Relaxed surfaces of S (Pnnm)

Miller indices refer to the conventional cell with roughly a = 4.7 Å, b = 9.1 Å, c = 14.5 Å. A slab's termination, or an adsorbate's site, needn't be the most stable one. Unless it was free, the lattice is the bulk crystal's, which may come from another functional.

A (101) slab (S72), relaxed in r2SCAN+rVV10:
72
Lattice="9.1138 0 0 0 15.2885 0 0 0 25.8041" pbc="T T F"
S 3.388 4.497 6.754
S 1.169 12.141 6.754
S 7.072 6.576 7.421
S 6.598 14.22 7.421
S 4.602 3.043 7.559
S 9.069 10.687 7.559
S 1.166 0.915 7.949
S 1.698 4.625 7.919
S 3.39 8.559 7.949
S 2.859 12.27 7.919
S 7.47 4.657 8.053
S 6.201 12.301 8.053
S 2.871 0.189 8.841
S 1.686 7.833 8.841
S 6.214 0.185 9.007
S 5.769 3.966 8.981
S 7.456 7.83 9.007
S 7.902 11.611 8.981
S 0 1.768 9.418
S 4.557 9.413 9.418
S 2.084 5.915 9.474
S 2.473 13.559 9.474
S 7.919 0.261 10.156
S 5.752 7.906 10.156
S 3.354 3.185 11.197
S 1.203 10.83 11.197
S 4.565 1.688 11.925
S 7.097 5.192 11.871
S 9.105 9.332 11.925
S 6.574 12.837 11.871
S 1.649 3.256 12.343
S 2.908 10.901 12.343
S 3.366 7.147 12.429
S 1.191 14.791 12.429
S 7.463 3.261 12.483
S 6.208 10.905 12.483
S 1.651 6.443 13.321
S 2.906 14.087 13.321
S 5.747 2.557 13.375
S 7.923 10.201 13.375
S 7.465 6.447 13.461
S 6.205 14.091 13.461
S 0.009 0.372 13.879
S 2.017 4.511 13.933
S 4.548 8.016 13.879
S 2.54 12.155 13.933
S 5.76 6.518 14.607
S 7.911 14.162 14.607
S 3.362 1.798 15.648
S 1.195 9.442 15.648
S 7.03 3.788 16.33
S 6.641 11.433 16.33
S 4.557 0.291 16.386
S 0 7.935 16.386
S 1.657 1.874 16.797
S 3.345 5.737 16.823
S 2.9 9.518 16.797
S 1.212 13.381 16.823
S 7.428 1.871 16.963
S 6.243 9.515 16.963
S 1.644 5.047 17.751
S 2.913 12.691 17.751
S 5.723 1.144 17.856
S 7.416 5.078 17.885
S 7.947 8.788 17.856
S 6.255 12.722 17.885
S 4.512 6.66 18.246
S 0.045 14.305 18.246
S 2.042 3.127 18.383
S 2.515 10.772 18.383
S 5.725 5.207 19.05
S 7.945 12.851 19.05

A (100) slab (S72), relaxed in r2SCAN+rVV10:
72
Lattice="9.1138 0 0 0 14.5736 0 0 0 27.403" pbc="T T F"
S 3.388 5.134 6.783
S 7.068 7.287 6.822
S 3.388 9.439 6.783
S 1.69 5.612 7.841
S 1.69 8.961 7.841
S 4.58 3.968 7.988
S 7.46 5.634 7.985
S 7.46 8.94 7.985
S 4.58 10.606 7.988
S 1.179 2.081 9.027
S 2.082 7.287 8.969
S 1.179 12.493 9.027
S 6.604 0 9.077
S 5.758 5.257 9.078
S 5.758 9.317 9.078
S 2.877 1.662 10.109
S 2.877 12.912 10.109
S 6.212 1.659 10.231
S 9.103 3.314 10.17
S 9.103 11.26 10.17
S 6.212 12.915 10.231
S 2.489 0 11.26
S 7.913 2.074 11.309
S 7.913 12.499 11.309
S 3.345 5.22 11.439
S 3.345 9.354 11.439
S 7.101 7.287 11.485
S 1.643 5.623 12.519
S 1.643 8.951 12.519
S 4.55 3.981 12.562
S 7.461 5.621 12.64
S 7.461 8.952 12.64
S 4.55 10.592 12.562
S 6.572 0 13.73
S 1.187 2.067 13.704
S 5.744 5.219 13.699
S 2.015 7.287 13.673
S 5.744 9.354 13.699
S 1.187 12.506 13.704
S 2.904 1.665 14.763
S 9.107 3.306 14.841
S 9.107 11.268 14.841
S 2.904 12.908 14.763
S 6.2 1.664 14.884
S 6.2 12.909 14.884
S 2.544 0 15.918
S 7.902 2.067 15.964
S 7.902 12.507 15.964
S 3.357 5.212 16.094
S 7.046 7.287 16.143
S 3.357 9.361 16.094
S 4.546 3.973 17.233
S 1.655 5.628 17.172
S 1.655 8.946 17.172
S 4.546 10.6 17.233
S 7.434 5.625 17.294
S 7.434 8.949 17.294
S 1.201 2.03 18.325
S 2.047 7.287 18.326
S 1.201 12.544 18.325
S 6.639 0 18.434
S 5.736 5.206 18.376
S 5.736 9.367 18.376
S 2.903 1.653 19.418
S 0.023 3.319 19.415
S 0.023 11.255 19.415
S 2.903 12.921 19.418
S 6.246 1.674 19.562
S 6.246 12.899 19.562
S 2.511 0 20.581
S 7.945 2.152 20.62
S 7.945 12.421 20.62

A (110) slab (S72), relaxed in r2SCAN+rVV10:
72
Lattice="10.218 0 0 0 14.5736 0 0 0 26.1054" pbc="T T F"
S 4.285 0 6.752
S 0.33 5.112 7.34
S 0.33 9.462 7.34
S 3.41 1.657 7.602
S 8.565 5.611 7.579
S 8.565 8.963 7.579
S 3.41 12.916 7.602
S 7.61 2.062 8.405
S 7.61 12.512 8.405
S 8.475 7.287 8.766
S 6.026 3.293 8.874
S 0.903 3.961 8.948
S 0.903 10.612 8.948
S 6.026 11.281 8.874
S 3.673 7.287 8.97
S 4.443 2.056 9.336
S 4.443 12.517 9.336
S 8.641 1.662 10.14
S 8.641 12.912 10.14
S 3.515 5.631 10.182
S 3.515 8.942 10.182
S 1.507 5.252 10.434
S 1.507 9.321 10.434
S 2.186 0 10.952
S 7.784 0 11
S 8.48 5.217 11.508
S 8.48 9.357 11.508
S 6.473 5.621 11.706
S 6.473 8.953 11.706
S 1.328 1.665 11.806
S 1.328 12.908 11.806
S 5.529 2.081 12.577
S 5.529 12.493 12.577
S 6.287 7.287 12.901
S 3.951 3.319 13.053
S 9.06 3.983 13.053
S 9.06 10.591 13.053
S 3.951 11.255 13.053
S 1.615 7.287 13.204
S 2.373 2.081 13.529
S 2.373 12.493 13.529
S 6.573 1.665 14.299
S 6.573 12.908 14.299
S 1.428 5.621 14.399
S 1.428 8.953 14.399
S 9.639 5.217 14.597
S 9.639 9.357 14.597
S 0.117 0 15.105
S 5.715 0 15.153
S 6.394 5.252 15.672
S 6.394 9.321 15.672
S 4.387 5.631 15.923
S 4.387 8.942 15.923
S 9.478 1.662 15.966
S 9.478 12.912 15.966
S 3.458 2.056 16.769
S 3.458 12.517 16.769
S 4.228 7.287 17.136
S 1.876 3.293 17.231
S 6.998 3.961 17.157
S 6.998 10.612 17.157
S 1.876 11.281 17.231
S 9.644 7.287 17.339
S 0.292 2.062 17.7
S 0.292 12.512 17.7
S 4.492 1.657 18.503
S 9.554 5.611 18.526
S 9.554 8.963 18.526
S 4.492 12.916 18.503
S 7.572 5.112 18.765
S 7.572 9.462 18.765
S 3.617 0 19.354

A (102) slab (S72), relaxed in r2SCAN+rVV10 with the first 30 atoms held:
72
Lattice="9.1138 0 0 0 17.2562 0 0 0 27.4697" pbc="T T F"
S 7.469 1.347 11.746
S 1.645 1.404 11.655
S 2.012 16.636 11.737
S 2.912 5.982 11.822
S 6.569 7.949 11.831
S 6.202 5.924 11.913
S 4.557 2.76 12.578
S 7.912 5.012 12.604
S 3.355 13.609 12.653
S 5.759 1.11 12.866
S 1.202 9.708 12.915
S 4.557 11.96 12.941
S 2.912 8.795 13.606
S 2.545 6.771 13.688
S 6.202 8.738 13.697
S 1.645 13.373 13.773
S 7.102 15.34 13.782
S 7.469 13.315 13.864
S 0 10.151 14.529
S 1.202 3.744 14.604
S 5.759 12.403 14.555
S 7.912 8.502 14.817
S 0 2.095 14.892
S 3.355 17.099 14.866
S 2.012 14.162 15.639
S 7.469 16.129 15.648
S 1.645 16.187 15.557
S 2.912 3.508 15.724
S 6.569 5.475 15.733
S 6.202 3.45 15.815
S 1.094 8.741 6.673
S 9.038 7.083 6.993
S 2.812 8.515 7.78
S 6.55 10.427 7.918
S 6.165 8.409 8.005
S 7.883 7.478 8.647
S 3.331 16.031 8.73
S 1.148 12.241 8.948
S 4.544 14.41 9.096
S 2.845 11.29 9.614
S 2.447 9.271 9.659
S 6.187 11.217 9.784
S 7.077 0.573 9.878
S 1.637 15.834 9.881
S 7.438 15.805 9.973
S 9.084 12.655 10.587
S 1.209 6.189 10.686
S 5.732 14.917 10.7
S 7.906 10.992 10.891
S 3.351 2.326 10.963
S 0 4.55 11.001
S 4.557 0.305 16.468
S 7.908 2.529 16.507
S 3.349 11.119 16.578
S 1.175 7.194 16.77
S 5.765 15.922 16.784
S 4.527 9.456 16.883
S 2.881 6.306 17.497
S 2.52 4.281 17.592
S 6.194 6.277 17.589
S 1.63 10.894 17.686
S 7.004 12.84 17.81
S 7.402 10.82 17.856
S 9.101 7.701 18.373
S 5.705 9.869 18.522
S 7.888 6.08 18.74
S 3.326 14.633 18.822
S 1.608 13.702 19.465
S 1.993 11.683 19.551
S 7.369 13.596 19.689
S 4.481 15.028 20.477
S 5.651 13.369 20.797

A (103) slab (S96), relaxed in r2SCAN+rVV10:
96
Lattice="9.1138 0 0 0 20.1125 0 0 0 28.1985" pbc="T T F"
S 8.994 8.219 6.719
S 1.058 9.903 6.702
S 4.677 18.276 6.719
S 3.499 19.959 6.702
S 2.781 9.464 7.736
S 1.776 19.52 7.736
S 6.134 9.343 7.978
S 7.537 19.4 7.978
S 7.152 1.284 8.282
S 6.519 11.34 8.282
S 7.855 8.308 8.428
S 5.816 18.364 8.428
S 3.435 2.839 9.615
S 1.122 12.895 9.615
S 2.427 9.842 9.727
S 2.13 19.898 9.727
S 1.734 1.777 10.073
S 1.189 6.564 10.114
S 2.822 11.833 10.073
S 3.368 16.62 10.114
S 9.092 4.902 10.216
S 4.579 14.959 10.216
S 7.512 1.696 10.267
S 6.159 11.753 10.267
S 2.896 6.177 11.198
S 1.661 16.233 11.198
S 5.792 1.259 11.306
S 4.598 2.938 11.314
S 7.879 11.315 11.306
S 9.073 12.994 11.314
S 6.207 6.108 11.374
S 7.464 16.164 11.374
S 6.558 8.121 11.626
S 7.113 18.178 11.626
S 7.934 5.124 11.905
S 5.736 15.18 11.905
S 1.164 9.66 12.972
S 3.392 19.717 12.972
S 2.522 6.637 13.166
S 2.035 16.694 13.166
S 0.009 1.765 13.536
S 1.226 3.426 13.53
S 2.886 8.644 13.455
S 4.548 11.821 13.536
S 3.33 13.483 13.53
S 1.671 18.7 13.455
S 6.185 8.577 13.6
S 7.485 18.633 13.6
S 2.928 2.991 14.599
S 1.629 13.048 14.599
S 6.228 2.924 14.744
S 7.887 8.142 14.669
S 9.105 9.803 14.663
S 7.443 12.98 14.744
S 5.783 18.198 14.669
S 4.566 19.859 14.663
S 6.592 4.931 15.032
S 7.079 14.987 15.032
S 7.949 1.908 15.226
S 5.721 11.964 15.226
S 1.18 6.444 16.294
S 3.377 16.5 16.294
S 2.556 3.446 16.572
S 2.001 13.503 16.572
S 2.907 5.46 16.824
S 1.65 15.516 16.824
S 1.235 0.252 16.892
S 4.516 8.63 16.885
S 3.322 10.309 16.892
S 0.041 18.687 16.885
S 6.218 5.391 17
S 7.453 15.447 17
S 1.602 9.871 17.932
S 2.955 19.928 17.932
S 0.022 6.666 17.982
S 4.535 16.722 17.982
S 7.925 5.004 18.085
S 7.379 9.791 18.125
S 5.746 15.06 18.085
S 6.291 19.847 18.125
S 6.687 1.726 18.471
S 6.984 11.782 18.471
S 5.679 8.729 18.584
S 7.992 18.785 18.584
S 1.259 3.26 19.77
S 3.298 13.316 19.77
S 2.595 0.228 19.917
S 1.962 10.284 19.917
S 2.98 2.225 20.22
S 1.577 12.281 20.22
S 6.333 2.104 20.463
S 7.338 12.16 20.463
S 8.056 1.665 21.497
S 0.12 3.349 21.48
S 5.615 11.722 21.497
S 4.437 13.405 21.48

A (112) slab (S72), relaxed in r2SCAN+rVV10:
72
Lattice="10.218 0 0 4.1783 16.7428 0 0 0 25.503" pbc="T T F"
S 2.399 3.16 6.7
S 10.619 3.44 7.1
S 7.59 11.899 7.184
S 8.46 13.761 7.269
S 10.181 9.818 7.496
S 2.973 1.38 7.555
S 11.791 11.087 7.65
S 8.608 10.688 8.499
S 10.602 6.377 8.687
S 2.38 6.875 8.688
S 7.575 14.794 8.813
S 10.473 4.338 8.945
S 5.749 4.259 9.173
S 12.817 10.621 9.373
S 3.544 1.81 9.486
S 5.56 2.231 9.476
S 11.769 14.747 9.68
S 0.323 1.117 10.388
S 8.601 14.311 10.529
S 2.971 7.221 10.632
S 10.2 15.597 10.714
S 8.543 1.396 10.8
S 5.497 9.796 10.891
S 6.346 11.673 10.937
S 11.968 11.672 10.922
S 5.585 5.173 11.01
S 12.821 13.545 10.978
S 8.122 7.752 11.155
S 5.102 16.085 11.24
S 9.71 9.055 11.306
S 3.582 5.414 11.409
S 6.564 8.614 12.195
S 8.565 4.361 12.332
S 10.575 4.806 12.333
S 5.493 12.72 12.49
S 8.389 2.331 12.624
S 3.691 2.24 12.879
S 10.765 8.594 13.013
S 3.515 0.21 13.171
S 5.683 16.508 13.17
S 9.694 12.699 13.308
S 12.676 15.9 14.094
S 6.548 12.259 14.197
S 11.156 5.229 14.263
S 8.136 13.562 14.348
S 3.437 7.769 14.525
S 10.672 16.141 14.493
S 4.29 9.642 14.581
S 9.912 9.641 14.566
S 10.761 11.518 14.611
S 3.537 3.175 14.703
S 6.058 5.717 14.789
S 13.287 14.092 14.871
S 7.657 7.003 14.974
S 1.539 3.454 15.115
S 4.489 6.567 15.822
S 6.52 2.34 16.027
S 8.535 2.762 16.017
S 3.441 10.693 16.13
S 6.33 0.312 16.33
S 1.607 0.234 16.558
S 8.682 6.52 16.69
S 3.66 14.439 16.815
S 5.656 14.937 16.816
S 7.649 10.626 17.004
S 9.107 3.191 17.948
S 4.467 10.226 17.853
S 6.077 11.495 18.007
S 7.797 7.553 18.234
S 8.668 9.414 18.319
S 1.46 1.131 18.403
S 9.68 1.411 18.803

A (111) slab (S72), relaxed in r2SCAN+rVV10 with the first 30 atoms held:
72
Lattice="10.218 0 0 2.0891 15.1451 0 0 0 27.6167" pbc="T T F"
S 3.504 2.795 11.694
S 11.149 7.949 11.733
S 1.494 2.36 11.761
S 7.621 9.919 11.811
S 6.04 8.601 11.918
S 3.418 13.729 12.049
S 3.504 6.001 12.601
S 8.497 2.081 12.748
S 4.458 9.668 12.698
S 1.494 6.336 12.886
S 7.621 13.895 12.935
S 6.487 2.417 13.033
S 8.661 9.833 13.584
S 6.04 14.961 13.716
S 4.458 13.644 13.822
S 9.06 0.468 13.9
S 6.487 5.622 13.939
S 8.497 6.057 13.872
S 8.661 13.039 14.491
S 6.292 3.694 14.636
S 2.178 11.24 14.731
S 7.813 11.201 14.868
S 1.609 3.602 14.963
S 1.329 9.402 15.108
S 9.623 1.239 15.727
S 1.414 1.674 15.66
S 9.06 6.828 15.699
S 5.532 8.797 15.777
S 3.951 7.48 15.883
S 11.547 12.608 16.015
S 6.409 13.482 6.773
S 5.532 11.651 7.101
S 9.72 10.997 7.784
S 8.124 9.706 7.907
S 5.518 14.838 8.04
S 10.571 3.119 8.742
S 6.53 10.763 8.666
S 9.709 15.028 8.889
S 8.579 3.506 9.082
S 10.731 10.946 9.576
S 6.043 0.936 9.698
S 6.555 14.76 9.815
S 8.607 6.733 9.946
S 10.608 7.201 9.889
S 0.929 1.556 9.953
S 10.751 14.166 10.439
S 8.447 4.811 10.665
S 9.884 12.34 10.827
S 4.269 12.358 10.77
S 3.693 4.724 10.993
S 3.416 10.519 11.144
S 1.432 4.893 16.553
S 2.364 8.539 16.665
S 6.385 0.993 16.76
S 9.645 5.241 16.868
S 5.531 12.769 16.922
S 4.378 1.302 17.1
S 6.55 8.718 17.565
S 3.941 13.831 17.693
S 2.356 12.52 17.796
S 9.075 14.494 17.843
S 6.422 4.903 17.86
S 4.407 4.5 17.963
S 6.545 11.904 18.487
S 4.217 2.586 18.699
S 5.665 10.075 18.832
S 9.66 2.5 18.955
S 9.552 0.554 19.613
S 7.566 0.019 19.701
S 6.994 5.731 19.655
S 9.519 3.765 20.572
S 7.526 4.165 20.88

A (001) slab (S24), relaxed in r2SCAN+rVV10:
24
Lattice="4.6203 0 0 0 9.1138 0 0 0 27.4962" pbc="T T F"
S 0 0 6.793
S 3.482 1.193 8.022
S 1.138 7.921 8.022
S 4.545 2.907 8.423
S 0.076 6.207 8.423
S 1.079 2.551 10.089
S 3.541 6.563 10.089
S 4.552 2.911 11.76
S 0.069 6.203 11.76
S 3.487 1.197 12.166
S 1.133 7.917 12.166
S 0 0 13.403
S 2.31 4.557 14.093
S 1.177 3.36 15.331
S 3.443 5.754 15.331
S 2.241 1.646 15.736
S 2.379 7.468 15.736
S 3.389 2.006 17.407
S 1.231 7.108 17.407
S 2.234 1.65 19.073
S 2.386 7.464 19.073
S 1.172 3.364 19.475
S 3.448 5.75 19.475
S 2.31 4.557 20.703

A (011) slab (S48), relaxed in r2SCAN+rVV10:
48
Lattice="4.6203 0 0 0 17.1887 0 0 0 28.0314" pbc="T T F"
S 0.005 4.809 6.782
S 2.305 13.403 6.782
S 3.522 3.595 8.023
S 1.103 6.081 7.968
S 3.409 12.189 8.023
S 1.207 14.675 7.968
S 4.564 7.722 8.418
S 2.366 16.316 8.418
S 0.033 1.945 8.514
S 2.277 10.54 8.514
S 3.478 7.238 10.099
S 3.453 15.833 10.099
S 1.126 2.431 10.188
S 1.184 11.025 10.188
S 4.556 7.788 11.765
S 2.375 16.383 11.765
S 4.613 2.018 11.859
S 2.317 10.612 11.859
S 3.496 3.708 12.237
S 3.435 12.303 12.237
S 1.094 6.176 12.309
S 1.216 14.77 12.309
S 4.566 4.941 13.49
S 2.365 13.535 13.49
S 2.255 0.962 14.541
S 0.055 9.556 14.541
S 3.526 8.321 15.722
S 3.404 16.915 15.722
S 1.186 2.194 15.794
S 1.125 10.789 15.794
S 2.303 3.885 16.173
S 0.007 12.479 16.173
S 0.064 6.709 16.267
S 2.246 15.303 16.267
S 3.436 3.472 17.844
S 3.494 12.066 17.844
S 1.142 7.259 17.932
S 1.168 15.853 17.932
S 2.343 3.957 19.517
S 4.588 12.552 19.517
S 0.056 6.775 19.613
S 2.254 15.369 19.613
S 1.212 2.308 20.008
S 1.098 10.902 20.008
S 3.517 8.416 20.063
S 3.413 17.01 20.063
S 2.315 1.094 21.249
S 4.615 9.688 21.249

A (012) slab (S48), relaxed in r2SCAN+rVV10:
48
Lattice="4.6203 0 0 0 23.3374 0 0 0 28.3757" pbc="T T F"
S 0.031 19.92 6.84
S 4.615 23.232 7.286
S 1.123 21.527 7.512
S 3.532 19.23 8.422
S 3.501 0.121 9
S 0.056 17.9 9.498
S 2.287 12.076 9.611
S 4.573 1.246 10.349
S 2.402 15.333 10.338
S 1.213 13.654 10.378
S 1.135 18.991 10.868
S 3.387 11.267 11.148
S 1.099 23.29 11.465
S 3.47 15.36 12.099
S 2.198 9.928 12.164
S 0.049 4.071 12.323
S 3.498 20.95 12.263
S 4.606 19.236 12.56
S 4.554 22.558 12.997
S 1.097 5.652 13.124
S 4.532 7.333 13.056
S 2.421 16.455 13.494
S 1.142 11.004 13.566
S 3.543 3.238 13.832
S 1.233 15.143 14.544
S 3.452 7.377 14.809
S 0.111 1.927 14.882
S 2.222 11.048 15.319
S 3.407 12.729 15.252
S 2.243 19.161 15.379
S 2.296 22.483 15.816
S 2.359 14.31 16.052
S 1.188 20.769 16.113
S 4.508 8.453 16.212
S 1.16 3.021 16.277
S 3.409 18.428 16.911
S 1.077 7.114 17.227
S 3.445 22.728 17.507
S 0.092 3.049 18.038
S 3.523 4.727 17.998
S 2.263 17.135 18.026
S 4.597 6.305 18.765
S 2.366 0.482 18.878
S 1.191 18.26 19.376
S 1.222 22.489 19.954
S 3.434 20.191 20.864
S 2.305 18.487 21.089
S 2.341 21.799 21.536

A (013) slab (S72), relaxed in r2SCAN+rVV10:
72
Lattice="4.6203 0 0 0 30.983 0 0 0 28.0064" pbc="T T F"
S 2.321 1.962 6.759
S 4.609 17.454 6.759
S 0.036 14.117 6.907
S 2.274 29.608 6.907
S 1.179 0.329 7.263
S 1.131 15.82 7.263
S 3.421 2.475 8.419
S 3.509 17.966 8.419
S 3.547 13.732 8.595
S 3.384 29.223 8.595
S 2.355 3.838 9.533
S 4.575 19.33 9.533
S 0.082 12.631 9.895
S 2.228 28.122 9.895
S 1.196 2.782 10.865
S 1.114 18.274 10.865
S 2.252 6.929 11.023
S 1.159 13.964 11.032
S 0.058 22.42 11.023
S 1.151 29.456 11.032
S 2.414 10.262 11.182
S 4.517 25.754 11.182
S 1.209 8.631 11.527
S 1.101 24.123 11.527
S 3.407 0.629 12.1
S 3.523 16.12 12.1
S 2.348 2.344 12.515
S 4.583 17.836 12.515
S 3.376 6.379 12.657
S 0.03 14.491 12.673
S 3.555 21.87 12.657
S 2.281 29.982 12.673
S 3.481 10.6 12.911
S 3.449 26.092 12.911
S 2.169 5.313 13.939
S 0.141 20.804 13.939
S 2.451 11.96 14.067
S 4.479 27.451 14.067
S 1.139 6.673 15.095
S 1.171 22.164 15.095
S 4.591 2.782 15.334
S 1.245 10.894 15.349
S 2.34 18.273 15.334
S 1.066 26.385 15.349
S 2.272 14.929 15.492
S 0.038 30.42 15.492
S 1.097 1.152 15.906
S 1.213 16.644 15.906
S 3.411 8.642 16.479
S 3.519 24.133 16.479
S 2.207 7.01 16.825
S 0.103 22.502 16.825
S 3.461 3.308 16.974
S 2.368 10.344 16.984
S 3.469 18.8 16.974
S 4.562 25.835 16.984
S 3.424 14.491 17.141
S 3.506 29.982 17.141
S 4.539 4.642 18.111
S 2.392 20.134 18.111
S 2.265 13.434 18.473
S 0.045 28.926 18.473
S 1.074 3.541 19.411
S 1.237 19.032 19.411
S 1.199 14.798 19.587
S 1.111 30.29 19.587
S 3.489 1.453 20.744
S 3.442 16.944 20.744
S 4.584 3.156 21.1
S 2.346 18.648 21.1
S 2.299 15.31 21.248
S 0.011 30.802 21.248

A (021) slab (S72), relaxed in r2SCAN+rVV10:
72
Lattice="4.6203 0 0 0 30.5389 0 0 0 31.0257" pbc="T T F"
S 4.601 20.239 6.824
S 4.601 17.025 7.793
S 3.516 18.773 7.775
S 1.107 21.202 8.251
S 2.342 28.575 8.982
S 4.565 22.669 9.107
S 1.106 17.01 9.515
S 2.282 25.362 9.922
S 3.428 27.073 9.876
S 1.236 29.504 10.446
S 3.488 21.772 10.615
S 4.563 16.258 11.037
S 2.411 0.403 11.334
S 0.002 6.248 11.251
S 1.19 25.411 11.665
S 3.488 17.838 11.804
S 0.053 3.053 12.235
S 3.524 4.759 12.151
S 4.567 21.889 12.364
S 1.105 20.192 12.487
S 1.102 7.182 12.716
S 3.477 30.004 12.826
S 2.286 14.496 13.206
S 2.305 24.546 13.167
S 4.573 18.704 13.323
S 4.552 8.644 13.572
S 1.14 3.136 13.98
S 3.438 26.057 13.994
S 3.412 13.002 14.067
S 2.24 11.313 14.19
S 2.402 30.118 14.577
S 1.208 15.393 14.71
S 1.226 28.432 14.691
S 3.48 7.747 15.083
S 0.029 2.285 15.494
S 2.339 16.909 15.532
S 0.049 22.809 15.51
S 2.359 26.924 15.516
S 1.17 11.448 15.943
S 3.518 3.801 16.316
S 3.536 21.301 16.335
S 0.092 19.615 16.448
S 4.55 7.881 16.836
S 1.102 6.192 16.959
S 3.45 16.058 17.045
S 1.127 23.676 17.032
S 2.242 10.55 17.454
S 2.263 0.49 17.703
S 4.596 4.699 17.82
S 4.616 25.187 17.859
S 1.167 19.729 18.2
S 3.412 12.012 18.309
S 3.416 29.541 18.539
S 2.257 27.844 18.662
S 2.364 16.141 18.79
S 1.214 14.435 18.875
S 1.178 1.356 19.222
S 3.5 24.322 19.361
S 0.101 18.791 19.691
S 2.312 12.947 19.775
S 2.253 2.936 19.989
S 1.178 27.961 20.411
S 3.547 20.229 20.579
S 4.592 24.371 21.103
S 1.118 22.66 21.15
S 3.416 2.184 21.511
S 2.254 27.064 21.919
S 0.032 21.158 22.044
S 3.417 28.531 22.774
S 2.291 2.169 23.233
S 1.206 0.421 23.251
S 2.291 29.494 24.201

A (010) slab (S48), relaxed in r2SCAN+rVV10:
48
Lattice="4.6203 0 0 0 14.5736 0 0 0 33.0946" pbc="T T F"
S 0.027 1.678 6.89
S 0.027 12.895 6.89
S 3.548 0 7.346
S 1.131 2.17 8.554
S 1.131 12.404 8.554
S 4.576 3.324 9.788
S 4.576 11.249 9.788
S 3.5 2.026 10.97
S 3.5 12.547 10.97
S 2.278 5.623 11.293
S 2.278 8.951 11.293
S 3.425 7.287 11.685
S 1.114 0 12.352
S 4.565 1.659 12.694
S 4.565 12.914 12.694
S 1.196 5.217 12.995
S 1.196 9.356 12.995
S 2.311 3.979 14.209
S 2.311 10.594 14.209
S 3.438 5.215 15.414
S 3.438 9.359 15.414
S 0.05 1.668 15.976
S 0.05 12.906 15.976
S 3.521 0 16.345
S 1.211 7.287 16.749
S 2.361 5.619 17.119
S 2.361 8.955 17.119
S 1.128 2.072 17.681
S 1.128 12.502 17.681
S 0.001 3.307 18.886
S 0.001 11.266 18.886
S 3.506 2.07 20.1
S 3.506 12.504 20.1
S 2.255 5.628 20.401
S 2.255 8.946 20.401
S 3.424 7.287 20.743
S 1.115 0 21.409
S 4.588 1.664 21.802
S 4.588 12.91 21.802
S 1.19 5.26 22.125
S 1.19 9.313 22.125
S 2.266 3.962 23.307
S 2.266 10.611 23.307
S 3.441 5.117 24.54
S 3.441 9.457 24.54
S 1.238 7.287 25.749
S 2.337 5.609 26.204
S 2.337 8.965 26.204
